Relaxed structures from a DFT study of a regular Zn-O bond near the interface of amorphous Al2O3 on amorphous InGaZn4O7

They can include metastable forms and reference structures, such as a clean host or a free molecule. Learned potentials proposed many of the starting structures, and made any amorphous part.

A reaction's end (Al52FGa11HIn11O155Zn44), relaxed in r2SCAN:
275
Lattice="11 0 0 0 11 0 0 0 25.5228" pbc="T T T"
Al 3.619 1.351 0.044
Zn 3.553 4.387 0.05
Zn 0.552 1.325 0.208
O 5.508 3.883 0.176
O 8.558 7.745 0.177
Al 10.677 4.571 0.354
Zn 2.234 6.97 0.395
Zn 10.511 7.894 0.448
Zn 5.084 8.63 0.394
Ga 6.643 0.494 0.521
O 7.003 9.724 0.587
In 7.56 5.809 0.675
O 3.203 8.839 0.798
Zn 8.619 2.296 1.432
O 2.986 5.592 1.443
O 6.011 7.191 1.438
O 3.947 1.867 1.703
O 10.424 1.546 1.837
O 6.875 1.36 2.127
O 7.76 3.977 2.068
O 10.848 4.46 2.144
O 0.875 7.588 2.086
In 7.748 8.446 2.128
In 5.698 3.187 2.278
Zn 4.459 6.507 2.386
Zn 1.352 5.684 2.591
O 8.7 6.594 2.573
Zn 2.356 8.889 2.645
Zn 10.729 10.884 2.809
O 9.542 9.356 2.956
O 1.676 10.674 3.024
Ga 3.051 0.942 3.053
Zn 0.338 2.761 3.169
O 4.868 4.867 3.327
Zn 10.479 7.667 3.521
In 8.952 4.804 3.642
O 3.797 7.898 3.62
O 6.955 9.578 3.66
O 2.164 2.423 3.808
O 4.41 10.971 3.812
Zn 6.319 0.612 3.855
O 5.492 2.502 4.382
O 1.954 5.442 4.45
Zn 5.263 8.945 4.442
Ga 8.652 10.008 4.611
O 10.207 3.346 4.71
In 3.434 3.826 4.675
O 10.287 0.153 4.797
Zn 5.739 5.741 4.836
O 0.932 8.359 4.821
O 9.967 6.281 5.04
Zn 2.61 7.28 5.071
O 7.567 5.002 5.269
Zn 1.01 10.303 5.259
O 7.676 0.434 5.362
O 6.359 7.376 5.562
Zn 4.316 0.534 5.684
In 0.391 4.795 5.76
O 8.931 8.62 5.794
Zn 9.455 1.577 5.912
Ga 8.131 6.844 5.907
O 4.655 4.649 6.098
O 2.465 0.245 6.165
In 6.465 3.225 6.18
O 5.064 9.754 6.204
In 10.767 7.916 6.578
O 1.862 3.575 6.677
O 3.278 7.712 6.818
Zn 6.649 10.798 6.917
O 5.408 1.458 7.022
Zn 1.577 1.646 7.046
O 8.236 2.477 7.143
Zn 5.386 8.152 7.246
O 0.594 6.149 7.424
O 0.795 9.502 7.381
Zn 2.884 9.598 7.366
O 10.745 1.489 7.577
O 8.743 6.857 7.724
Zn 4.691 5.108 7.978
O 6.271 4.044 8.199
Zn 2.373 6.782 8.209
O 6.787 9.592 8.415
Ga 2.004 3.821 8.547
O 5.594 6.751 8.527
Zn 4.276 1.193 8.583
Zn 9.762 2.859 8.558
Zn 0.074 10.824 8.575
Zn 7.073 2.381 8.788
Zn 7.316 5.618 8.837
O 2.597 2.112 8.917
Zn 10.248 5.704 8.919
O 3.901 10.287 8.89
O 3.132 5.128 9.137
In 8.38 8.482 9.147
O 8.802 4.447 9.346
O 0.413 4.014 9.419
O 9.55 10.136 9.655
O 2.34 7.744 9.82
O 5.774 1.42 9.883
O 8.636 2.029 10.106
Zn 5.683 10.224 10.054
O 10.408 7.153 10.196
O 1.232 10.953 10.158
O 7.521 7.052 10.4
Zn 5.521 7.255 10.385
In 2.877 9.609 10.658
Ga 8.552 0.325 10.769
In 2.185 1.652 11.038
Ga 1.056 7.242 11.002
Ga 8.454 3.681 11.116
Zn 3.46 5.108 11.223
O 4.755 8.803 11.237
O 7.165 10.329 11.309
Ga 5.422 2.449 11.357
O 6.634 3.879 11.363
Zn 0.402 4.406 11.39
Zn 10.888 10.05 11.35
O 3.729 3.197 11.51
O 3.772 0.371 11.624
Zn 8.962 6.932 11.709
O 9.603 4.978 11.841
O 4.937 6.125 11.95
O 1.693 5.779 12.041
O 1.149 8.753 12.022
O 0.678 2.648 12.122
O 9.709 0.314 12.201
O 9.305 8.602 12.646
F 1.448 0.169 12.764
Zn 6.472 5.295 12.76
O 8.549 2.707 12.944
Ga 10.201 1.857 13.038
Zn 4.724 7.828 12.972
Zn 7.693 9.588 13.009
O 5.692 1.649 13.12
Al 4.155 0.584 13.322
O 7.977 6.224 13.635
Zn 10.919 8.538 13.619
H 1.382 10.512 13.714
Zn 9.617 5.279 13.806
O 2.992 7.584 13.883
Zn 4.322 3.298 14.006
Al 2.005 6.1 14.034
O 3.163 1.731 14.123
Ga 7.145 2.442 14.111
Zn 1.528 2.78 14.12
O 6.295 8.334 14.102
O 2.763 4.48 14.232
O 6.199 4.081 14.337
O 0.274 6.772 14.292
O 4.21 10.057 14.281
O 10.794 4.017 14.426
O 0 1.458 14.594
O 7.189 10.637 14.605
O 1.236 9.86 14.672
Al 2.86 9.003 14.899
Al 7.536 7.335 14.969
Al 5.747 9.781 15.246
Al 0.267 0.13 15.623
O 7.789 1.894 15.782
O 8.976 7.879 15.852
Al 8.077 0.179 15.993
Al 5.916 4.792 16.048
O 4.359 5.688 16.047
O 1.876 6.02 16.046
O 9.683 10.447 15.982
O 4.585 3.234 16.129
Al 10.833 3.853 16.141
Al 3.004 4.408 16.145
Al 0.257 6.734 16.094
O 6.794 6.398 16.236
O 1.546 3.249 16.285
O 5.323 0.18 16.549
O 3.136 8.59 16.545
O 10.151 5.493 16.677
O 6.279 8.899 16.698
O 7.424 4.189 16.964
O 0.354 8.283 17
Al 9.708 8.976 16.972
O 0.924 0.537 17.108
Al 4.851 1.798 17.11
O 9.875 2.935 17.233
Al 7.987 2.575 17.507
Al 3.489 6.417 17.454
Al 1.641 2.01 17.562
Al 8.571 5.394 17.566
O 7.713 10.968 17.738
Al 6.397 7.456 17.793
Al 1.936 8.714 17.819
O 3.304 1.542 17.959
O 3.082 4.687 17.965
Al 6.049 10.236 17.978
O 6.183 2.36 18.198
O 5.004 6.56 18.461
O 7.765 6.609 18.583
O 2.408 7.23 18.601
O 9.492 9.424 18.679
O 2.224 10.056 18.879
O 8.809 1.886 19.047
O 1.097 2.935 18.956
Al 10.202 3.082 19.105
O 9.15 4.57 19.119
O 5.979 8.819 19.091
Al 8.931 0.128 19.235
O 5.095 0.142 19.336
Al 3.336 0.363 19.284
Al 2.514 4.174 19.534
Al 5.749 3.089 19.726
O 3.952 3.082 20.131
O 6.448 4.686 20.069
O 1.123 5.31 20.063
Al 5.186 5.923 20.096
Al 10.002 8.501 20.08
Al 8.166 5.628 20.17
O 0.729 8.415 20.159
O 10.675 0.256 20.28
Al 2.012 6.976 20.328
Al 1.182 10.153 20.446
O 9.341 6.986 20.481
O 3.559 5.566 20.638
Al 5.041 8.633 20.58
O 7.766 10.807 20.568
O 2.45 0.433 20.822
Al 6.114 0.33 20.869
O 10.509 3.041 20.949
O 3.31 8.326 20.982
O 5.933 2.059 21.155
O 5.855 7.147 21.202
Al 0.541 4.386 21.423
Al 10.739 1.441 21.676
O 9.521 9.184 21.659
O 5.301 9.975 21.671
Al 4.296 2.609 21.864
O 2.155 3.779 22.035
O 8.352 5.551 22.04
O 1.823 6.643 22.144
Al 9.025 7.295 22.206
Al 8.412 10.485 22.242
O 0.955 10.062 22.382
O 9.233 1.132 22.538
Al 3.269 5.328 22.512
Al 2.35 0.319 22.61
O 3.975 1.137 22.791
O 4.708 4.075 22.821
Al 2.969 8.062 22.759
O 1.064 1.618 22.942
O 6.84 0.312 23.01
O 10.767 4.821 22.972
O 7.627 7.938 23.016
Al 5.97 7.212 23.097
O 4.205 6.817 23.164
O 10.432 7.492 23.294
O 7.54 3.374 23.407
Al 8.941 4.58 23.353
Al 10.618 9.306 23.395
Al 5.072 10.553 23.4
O 3.26 9.835 23.499
Al 7.895 1.657 23.564
Al 0.815 6.353 23.672
Al 1.636 3.262 23.771
O 8.967 9.945 23.911
Al 6.03 4.214 24.013
O 2.268 5.084 24.092
O 5.748 8.857 24.109
O 6.53 5.875 24.222
O 1.938 7.856 24.242
Al 7.699 8.885 24.566
O 3.02 2.736 24.752
Al 2.122 9.562 25.024
O 5.047 0.406 25.098
O 0.391 3.154 25.111
O 9.066 4.724 25.136
O 0.298 9.531 25.108
O 8.016 1.471 25.289
O 0.336 6.137 25.438
O 2.175 0.321 25.49

A reaction's end (Al52FGa11HIn11O155Zn44), relaxed in r2SCAN:
275
Lattice="11 0 0 0 11 0 0 0 25.5228" pbc="T T T"
O 2.172 0.323 0.007
Zn 3.564 4.4 0.049
Al 3.615 1.353 0.057
Zn 0.548 1.331 0.2
O 5.518 3.904 0.177
O 8.551 7.754 0.17
Al 10.674 4.583 0.352
Zn 2.243 6.966 0.378
Zn 10.508 7.909 0.439
Zn 5.082 8.636 0.378
Ga 6.637 0.501 0.516
O 6.993 9.73 0.583
In 7.551 5.815 0.664
O 3.203 8.844 0.795
Zn 8.616 2.301 1.429
O 2.988 5.602 1.447
O 6.005 7.199 1.431
O 3.956 1.87 1.715
O 10.423 1.555 1.836
O 6.872 1.362 2.127
O 7.761 3.982 2.069
O 10.849 4.472 2.144
O 0.87 7.603 2.097
In 7.745 8.452 2.12
In 5.703 3.196 2.278
Zn 4.459 6.519 2.388
Zn 1.351 5.7 2.588
O 8.692 6.601 2.569
Zn 2.364 8.893 2.633
Zn 10.721 10.893 2.798
O 9.542 9.362 2.955
Ga 3.053 0.949 3.062
O 1.675 10.674 3.053
Zn 0.336 2.774 3.166
O 4.87 4.878 3.329
Zn 10.481 7.678 3.532
In 8.949 4.816 3.641
O 3.798 7.907 3.629
O 6.955 9.581 3.657
O 2.161 2.428 3.814
O 4.405 10.979 3.832
Zn 6.313 0.62 3.858
O 5.495 2.515 4.384
O 1.956 5.455 4.451
Zn 5.274 8.943 4.45
Ga 8.652 10.012 4.606
O 10.206 3.358 4.71
In 3.436 3.836 4.673
O 10.289 0.161 4.795
Zn 5.743 5.747 4.838
O 0.928 8.37 4.855
O 9.963 6.296 5.043
Zn 2.609 7.292 5.079
Zn 1.031 10.318 5.2
O 7.57 5.011 5.276
O 7.678 0.438 5.359
O 6.356 7.377 5.581
Zn 4.307 0.511 5.71
In 0.386 4.812 5.753
O 8.927 8.633 5.8
Zn 9.448 1.574 5.912
Ga 8.133 6.855 5.917
O 4.654 4.657 6.104
O 2.449 0.23 6.183
In 6.463 3.237 6.18
O 5.088 9.752 6.212
In 10.76 7.938 6.606
O 1.853 3.569 6.66
O 3.272 7.721 6.834
Zn 6.665 10.794 6.918
O 5.415 1.457 7.032
Zn 1.541 1.643 7.023
O 8.226 2.478 7.139
Zn 5.361 8.15 7.258
O 0.598 6.15 7.429
Zn 2.823 9.59 7.405
O 0.777 9.491 7.476
O 10.729 1.481 7.597
O 8.758 6.88 7.735
Zn 4.706 5.126 7.983
O 6.275 4.046 8.211
Zn 2.369 6.779 8.224
O 6.789 9.621 8.445
Zn 9.74 2.869 8.547
Ga 2.007 3.834 8.517
Zn 4.265 1.175 8.57
O 5.599 6.767 8.558
Zn 0.052 10.838 8.645
Zn 7.041 2.354 8.776
O 2.601 2.122 8.9
Zn 7.318 5.62 8.868
Zn 10.268 5.711 8.934
O 3.871 10.289 8.904
O 3.146 5.115 9.141
In 8.377 8.491 9.159
O 0.43 3.996 9.418
O 8.82 4.464 9.35
O 9.52 10.141 9.711
O 2.372 7.714 9.848
O 5.715 1.441 9.911
O 8.599 2.037 10.078
Zn 5.703 10.225 10.065
O 10.44 7.136 10.233
O 1.174 10.978 10.26
O 7.532 7.061 10.418
Zn 5.528 7.28 10.425
In 2.845 9.598 10.662
Ga 8.564 0.373 10.84
In 2.154 1.708 10.968
Ga 8.468 3.663 11.118
Ga 1.081 7.263 11.051
Zn 3.475 5.147 11.23
Ga 5.437 2.54 11.341
O 4.766 8.849 11.254
O 6.648 3.942 11.354
Zn 0.445 4.407 11.371
Zn 10.798 9.972 11.414
O 7.136 10.429 11.379
O 3.73 3.219 11.595
O 3.574 0.342 11.687
Zn 8.983 6.893 11.719
O 9.642 4.925 11.849
O 1.725 5.783 12.044
O 4.94 6.165 11.992
O 1.194 8.809 12.032
O 9.773 0.379 12.219
O 0.722 2.655 12.156
O 9.348 8.614 12.576
Zn 6.489 5.339 12.781
O 8.493 2.615 12.883
Zn 4.697 7.9 13.031
Zn 7.728 9.58 13.011
O 5.648 1.694 13.098
Al 4.292 0.472 13.246
Ga 10.212 1.901 13.183
O 8.04 6.201 13.618
Zn 10.888 8.514 13.672
Zn 9.709 5.24 13.802
O 2.996 7.625 13.949
Zn 4.329 3.329 13.993
O 3.18 1.576 14.097
Ga 7.143 2.437 14.11
Zn 1.493 2.823 14.1
Al 2.037 6.128 14.074
O 6.404 8.334 14.09
O 2.705 4.421 14.223
O 0.222 6.595 14.221
O 4.322 9.977 14.213
O 6.202 4.08 14.346
O 0.358 1.18 14.401
O 10.517 3.653 14.43
O 7.213 10.695 14.579
H 2.941 1.069 14.915
O 1.015 9.406 14.872
Al 7.627 7.318 14.952
Al 2.788 9.094 15.02
Al 5.825 9.77 15.234
Al 0.472 10.961 15.633
O 7.819 1.919 15.756
O 9.122 7.796 15.812
F 2.548 10.874 15.784
O 9.711 10.41 15.91
Al 8.159 0.204 15.958
O 4.454 3.12 16.05
Al 5.944 4.833 16.035
O 4.347 5.622 15.999
O 1.832 6.007 16.008
Al 0.176 6.733 16.054
Al 10.751 3.762 16.154
Al 2.968 4.373 16.167
O 6.794 6.427 16.191
O 1.482 3.206 16.273
O 5.31 0.155 16.543
O 10.123 5.413 16.602
O 3.186 8.371 16.605
O 6.442 8.938 16.689
O 7.383 4.183 16.993
Al 9.754 8.981 16.953
Al 4.777 1.759 17.113
O 0.558 0.628 17.229
O 0.321 8.157 17.154
O 9.786 2.927 17.291
Al 3.483 6.496 17.362
Al 7.922 2.526 17.533
Al 1.525 1.971 17.601
Al 8.589 5.343 17.581
O 7.732 0.096 17.712
Al 6.421 7.472 17.771
O 3.073 4.707 17.936
Al 1.928 8.622 17.857
O 3.215 1.52 17.953
Al 6.093 10.268 17.962
O 6.104 2.371 18.173
O 5.017 6.562 18.397
O 7.777 6.602 18.543
O 2.432 7.173 18.649
O 9.448 9.451 18.655
O 2.187 10.04 18.826
O 1.053 2.981 18.961
O 8.732 1.937 19.139
Al 10.155 3.089 19.145
O 5.962 8.835 19.056
Al 8.946 0.171 19.229
O 9.168 4.606 19.15
O 5.082 0.153 19.31
Al 3.314 0.326 19.253
Al 2.487 4.199 19.494
Al 5.711 3.113 19.71
O 6.429 4.705 20.048
Al 5.166 5.947 20.048
Al 9.979 8.522 20.05
O 3.918 3.108 20.112
O 1.116 5.312 20.091
Al 8.145 5.653 20.166
O 0.71 8.415 20.155
O 10.661 0.27 20.277
Al 2.008 6.966 20.348
Al 1.159 10.151 20.422
O 9.293 7.024 20.467
O 3.559 5.583 20.642
Al 5.032 8.654 20.56
O 7.751 10.811 20.55
O 2.439 0.413 20.794
Al 6.101 0.355 20.847
O 10.502 3.039 20.982
O 3.302 8.349 20.984
O 5.899 2.078 21.135
O 5.846 7.164 21.171
Al 0.551 4.371 21.438
O 9.518 9.201 21.65
Al 10.733 1.435 21.69
O 5.292 9.998 21.653
Al 4.255 2.633 21.847
O 8.357 5.564 22.036
O 2.168 3.772 22.058
O 1.827 6.653 22.156
Al 9.021 7.314 22.195
Al 8.394 10.491 22.227
O 0.942 10.074 22.369
O 9.225 1.129 22.54
Al 3.277 5.34 22.513
Al 2.344 0.318 22.585
O 3.955 1.151 22.773
O 4.704 4.083 22.821
Al 2.967 8.078 22.758
O 6.827 0.33 23.002
O 1.064 1.616 22.951
O 10.775 4.832 22.98
O 7.619 7.953 23.001
Al 5.966 7.223 23.074
O 4.206 6.834 23.16
Al 8.945 4.59 23.346
O 10.427 7.504 23.288
O 7.543 3.384 23.403
Al 10.605 9.321 23.38
Al 5.064 10.576 23.385
O 3.25 9.854 23.498
Al 7.89 1.664 23.561
Al 0.81 6.365 23.67
Al 1.643 3.267 23.785
O 8.953 9.952 23.902
Al 6.032 4.224 24.002
O 2.276 5.098 24.103
O 5.743 8.874 24.094
O 6.527 5.888 24.207
O 1.935 7.872 24.242
Al 7.688 8.893 24.556
O 3.02 2.741 24.771
Al 2.115 9.574 25.025
O 5.042 0.42 25.09
O 0.39 3.163 25.115
O 9.064 4.735 25.133
O 0.289 9.549 25.098
O 8.01 1.48 25.287
O 0.334 6.152 25.44

A reaction's end (Al52FGa11HIn11O155Zn44), relaxed in r2SCAN:
275
Lattice="11 0 0 0 11 0 0 0 25.5228" pbc="T T T"
O 2.167 0.325 0.006
Zn 3.561 4.399 0.05
Al 3.61 1.356 0.057
Zn 0.548 1.334 0.223
O 5.508 3.883 0.171
O 8.562 7.766 0.176
Al 10.678 4.585 0.356
Zn 2.245 6.974 0.375
Zn 10.515 7.91 0.447
Zn 5.083 8.642 0.377
Ga 6.637 0.508 0.515
O 6.997 9.738 0.581
In 7.56 5.823 0.664
O 3.2 8.846 0.788
Zn 8.613 2.303 1.437
O 2.987 5.608 1.442
O 6.004 7.205 1.428
O 3.95 1.869 1.716
O 10.418 1.558 1.848
O 6.866 1.368 2.125
O 7.757 3.986 2.067
O 10.85 4.477 2.145
O 0.865 7.609 2.094
In 7.743 8.458 2.123
In 5.696 3.199 2.28
Zn 4.459 6.524 2.39
Zn 1.351 5.707 2.589
O 8.683 6.601 2.564
Zn 2.362 8.9 2.633
Zn 10.723 10.897 2.814
O 9.538 9.367 2.958
O 1.672 10.678 3.049
Ga 3.046 0.953 3.066
Zn 0.329 2.782 3.176
O 4.863 4.881 3.33
Zn 10.479 7.686 3.539
In 8.937 4.823 3.647
O 3.792 7.912 3.629
O 6.947 9.588 3.656
O 2.156 2.434 3.814
O 4.4 10.985 3.836
Zn 6.306 0.627 3.86
O 5.491 2.518 4.389
O 1.949 5.466 4.452
Zn 5.266 8.953 4.454
Ga 8.643 10.019 4.605
O 10.194 3.366 4.713
In 3.424 3.843 4.678
O 10.282 0.164 4.803
Zn 5.734 5.752 4.841
O 0.918 8.371 4.86
O 9.953 6.301 5.043
Zn 2.604 7.305 5.085
Zn 1.015 10.315 5.236
O 7.56 5.018 5.285
O 7.67 0.444 5.359
O 6.345 7.385 5.577
Zn 4.301 0.521 5.714
In 0.377 4.823 5.754
O 8.918 8.637 5.793
Zn 9.434 1.577 5.92
Ga 8.12 6.866 5.925
O 4.645 4.664 6.106
O 2.447 0.237 6.189
In 6.454 3.241 6.187
O 5.081 9.764 6.217
In 10.742 7.943 6.614
O 1.842 3.579 6.653
O 3.266 7.737 6.839
Zn 6.661 10.801 6.924
O 5.407 1.462 7.044
Zn 1.53 1.65 7.023
O 8.205 2.469 7.153
Zn 5.364 8.162 7.26
O 0.582 6.16 7.436
Zn 2.821 9.602 7.425
O 0.765 9.509 7.456
O 10.714 1.49 7.594
O 8.749 6.902 7.743
Zn 4.689 5.124 7.987
O 6.256 4.043 8.215
Zn 2.356 6.795 8.226
O 6.785 9.612 8.44
Zn 9.711 2.871 8.547
Ga 1.992 3.834 8.515
O 5.598 6.765 8.549
Zn 4.244 1.186 8.575
Zn 0.05 10.849 8.64
Zn 7.001 2.349 8.793
O 2.567 2.113 8.881
Zn 7.302 5.632 8.863
Zn 10.242 5.725 8.936
O 3.859 10.301 8.933
O 3.118 5.132 9.124
In 8.376 8.513 9.199
O 8.795 4.475 9.344
O 0.406 3.996 9.404
O 9.535 10.165 9.726
O 2.353 7.75 9.843
O 5.694 1.397 9.932
O 8.569 2.051 10.091
Zn 5.709 10.234 10.071
O 10.411 7.165 10.228
O 1.167 10.98 10.257
O 7.529 7.071 10.441
Zn 5.524 7.294 10.405
In 2.854 9.616 10.705
Ga 8.571 0.39 10.855
In 2.136 1.701 10.976
Ga 1.058 7.28 11.028
Ga 8.416 3.689 11.11
Zn 3.465 5.128 11.218
O 6.588 3.924 11.323
Zn 0.42 4.389 11.347
O 4.774 8.856 11.263
O 7.192 10.352 11.339
Ga 5.393 2.493 11.371
Zn 10.799 10.031 11.434
O 3.682 3.197 11.473
O 3.466 0.324 11.839
O 9.628 4.938 11.823
Zn 8.983 6.934 11.754
O 4.932 6.157 11.944
O 1.69 5.78 12.009
O 1.183 8.818 12.033
O 9.773 0.458 12.245
O 0.708 2.661 12.192
O 9.385 8.652 12.631
Zn 6.466 5.322 12.755
O 8.446 2.744 12.912
Zn 4.737 7.854 13
Zn 7.722 9.564 13.018
O 5.634 1.644 13.096
Ga 10.15 1.99 13.234
Al 4.122 0.549 13.431
O 8.03 6.185 13.608
Zn 10.994 8.551 13.663
Zn 9.687 5.179 13.766
F 0.794 0.799 13.935
O 2.993 7.544 13.86
Zn 1.675 2.832 14.015
Al 1.97 6.094 13.987
Ga 7.075 2.452 14.11
Zn 4.361 3.301 14.071
O 0.159 6.628 14.136
O 6.363 8.297 14.123
O 2.797 4.498 14.172
O 3.237 1.73 14.299
O 6.173 4.126 14.33
O 4.23 9.987 14.349
O 10.668 3.636 14.39
O 7.228 10.645 14.57
O 1.174 9.504 14.894
O 9.716 1.256 14.999
Al 7.603 7.266 14.968
Al 2.842 8.911 14.951
Al 5.828 9.775 15.268
Al 0.215 10.954 15.412
H 9.791 1.933 15.728
Al 8.283 0.269 15.824
O 7.422 1.884 15.824
O 1.706 5.964 15.894
O 9.135 7.626 15.856
O 9.687 10.149 15.949
O 4.343 5.75 16.012
Al 0.065 6.733 15.977
Al 10.864 3.839 16.136
Al 2.962 4.506 16.112
Al 5.879 4.782 16.075
O 1.564 3.256 16.189
O 4.589 3.289 16.173
O 6.844 6.357 16.252
O 5.288 0.111 16.569
O 10.086 5.372 16.564
O 3.172 8.376 16.596
O 6.481 8.907 16.701
O 0.826 0.629 16.833
O 7.344 4.139 17.039
Al 9.69 8.824 17.033
Al 4.839 1.774 17.058
O 9.824 2.826 17.101
O 0.301 8.091 17.147
Al 1.637 1.976 17.434
Al 3.566 6.541 17.44
Al 7.826 2.466 17.536
Al 8.518 5.36 17.507
O 7.792 0.12 17.654
Al 6.462 7.477 17.814
Al 1.885 8.623 17.825
O 3.276 1.51 17.897
O 3.046 4.787 17.9
Al 6.145 10.274 17.958
O 6.095 2.307 18.246
O 5.067 6.57 18.455
O 7.824 6.613 18.572
O 2.466 7.221 18.658
O 9.414 9.4 18.692
O 1.067 2.949 18.808
O 2.13 10.076 18.765
O 8.787 1.933 19.069
Al 10.193 3.068 19.054
O 9.201 4.577 19.052
O 6.024 8.841 19.073
Al 8.93 0.156 19.207
Al 3.316 0.318 19.21
O 5.071 0.104 19.321
Al 2.48 4.183 19.419
Al 5.689 3.12 19.731
O 3.889 3.131 20.078
O 6.458 4.695 20.056
O 1.157 5.279 20.071
Al 8.22 5.606 20.14
Al 5.212 5.95 20.107
O 0.729 8.414 20.147
Al 9.997 8.492 20.075
O 10.656 0.258 20.233
Al 2.051 6.961 20.349
Al 1.159 10.152 20.397
O 9.376 6.965 20.485
O 7.737 10.853 20.536
Al 5.056 8.671 20.564
O 3.588 5.611 20.657
O 2.444 0.403 20.765
Al 6.075 0.372 20.848
O 10.568 3.02 20.896
O 3.319 8.362 20.983
O 5.839 2.086 21.15
O 5.867 7.188 21.202
Al 0.588 4.346 21.424
O 9.489 9.188 21.638
Al 10.735 1.428 21.654
O 5.302 10.005 21.668
Al 4.174 2.659 21.845
O 8.368 5.532 22.024
O 2.212 3.743 22.06
O 1.833 6.647 22.146
Al 9.022 7.285 22.198
Al 8.387 10.504 22.21
O 0.922 10.086 22.346
O 9.226 1.144 22.511
Al 3.293 5.349 22.519
Al 2.333 0.318 22.567
O 3.927 1.161 22.771
O 4.706 4.093 22.817
Al 2.977 8.084 22.756
O 1.054 1.622 22.925
O 6.831 0.34 23.002
O 10.793 4.794 22.96
O 7.636 7.922 23.031
Al 5.972 7.228 23.096
O 4.209 6.842 23.174
Al 8.954 4.574 23.346
O 10.435 7.497 23.276
O 7.549 3.378 23.407
Al 10.601 9.318 23.373
Al 5.062 10.587 23.388
O 3.242 9.858 23.491
Al 7.902 1.661 23.564
Al 0.82 6.363 23.665
Al 1.633 3.264 23.787
O 8.952 9.963 23.885
Al 6.031 4.213 24.003
O 2.272 5.096 24.093
O 5.75 8.882 24.094
O 6.524 5.878 24.218
O 1.935 7.872 24.232
Al 7.699 8.9 24.559
O 3.009 2.743 24.774
Al 2.112 9.578 25.02
O 5.04 0.427 25.087
O 0.383 3.159 25.117
O 9.073 4.742 25.127
O 0.287 9.546 25.085
O 8.023 1.475 25.29
O 0.338 6.151 25.432
